Relaxed structures: Fm-3m Yb(111) on P63/mmc Hf2S(0001)

3 cells of Yb(111) on 4 of Hf2S(0001), with [11-2] along [11-20]; the film is strained by +2.7% and +2.7% in the plane and −1.0% along its normal. The learned potential PET-MAD placed the film on the substrate, for up to three pairs of terminations. DFT then relaxed up to 6 Å on each side of the interface, with the rest of the substrate held and the rest of the film rigid, and the same atoms of each slab alone.

The interface (Hf16S8Yb12), relaxed in r2SCAN+rVV10:
36
Lattice="6.7315 0 0 -3.3657 5.8296 0 0 0 35.84" pbc="T T F"
Hf 1.683 0.972 7.133
Hf 5.049 0.972 7.133
Hf 0 3.887 7.133
Hf 3.366 3.887 7.133
Hf 0.003 1.942 9.437
Hf 3.368 1.942 9.437
Hf -1.68 4.857 9.437
Hf 1.685 4.857 9.437
S 1.683 2.913 11.203
S 5.048 2.913 11.203
S 0 5.828 11.203
S 3.366 5.828 11.203
Hf 0 1.941 12.986
Hf 3.367 1.94 12.985
Hf -1.681 4.856 12.985
Hf 1.683 4.856 12.985
Hf 1.675 0.974 15.349
Hf 5.058 0.974 15.349
Hf 0.001 3.875 15.349
Hf 3.367 3.883 15.342
S 0.002 5.827 16.92
S 3.367 5.797 17.049
S 1.71 2.925 17.05
S 5.028 2.925 17.05
Yb 0.003 1.937 18.865
Yb 3.371 3.881 19.021
Yb 0.01 5.817 19.519
Yb 5.698 0.016 22.215
Yb 2.2 2.016 22.21
Yb -1.15 3.817 22.216
Yb 1.138 0.027 25.187
Yb 4.504 1.97 25.187
Yb 1.138 3.913 25.187
Yb 3.378 0.029 28.32
Yb 0.012 1.972 28.32
Yb 3.378 3.915 28.32

The strained slab of Fm-3m Yb(111) alone (Yb12), relaxed in r2SCAN+rVV10:
12
Lattice="6.7315 0 0 -3.3657 5.8296 0 0 0 23.04" pbc="T T F"
Yb 3.362 0.02 7.307
Yb -0.004 1.963 7.307
Yb 3.362 3.906 7.307
Yb 5.598 0.008 10.186
Yb 2.233 1.951 10.186
Yb -1.133 3.894 10.186
Yb 1.113 0.012 13.12
Yb 4.479 1.955 13.12
Yb 1.113 3.899 13.12
Yb 3.353 0.014 16.253
Yb -0.013 1.957 16.253
Yb 3.353 3.9 16.253

The interface (Hf16S8Yb12), relaxed in r2SCAN+rVV10:
36
Lattice="6.7315 0 0 -3.3657 5.8296 0 0 0 35.84" pbc="T T F"
S 1.681 2.911 6.721
S 5.047 2.911 6.721
S -0.002 5.826 6.721
S 3.364 5.826 6.721
Hf 0.001 1.941 8.256
Hf 3.367 1.941 8.256
Hf -1.682 4.855 8.256
Hf 1.684 4.855 8.256
Hf 1.683 0.971 10.666
Hf 5.048 0.971 10.666
Hf 0 3.886 10.666
Hf 3.366 3.886 10.666
S -1.669 2.921 12.433
S 1.671 2.921 12.433
S -3.365 5.829 12.412
S 0.001 5.814 12.432
Hf 1.675 0.965 14.168
Hf 5.058 0.966 14.167
Hf 3.366 3.897 14.168
Hf 0 3.885 14.254
Hf 3.369 1.944 16.442
Hf 0 1.821 16.567
Hf -1.782 4.915 16.568
Hf 1.783 4.917 16.567
Yb 0.01 3.86 19.336
Yb 3.373 5.804 19.418
Yb 3.378 1.911 19.482
Yb -1.095 1.924 22.431
Yb 2.244 3.865 22.432
Yb -1.107 5.783 22.428
Yb 1.145 1.926 25.384
Yb -2.221 3.869 25.384
Yb 1.145 5.813 25.384
Yb 3.385 1.928 28.517
Yb 0.019 3.871 28.517
Yb -3.347 5.814 28.517
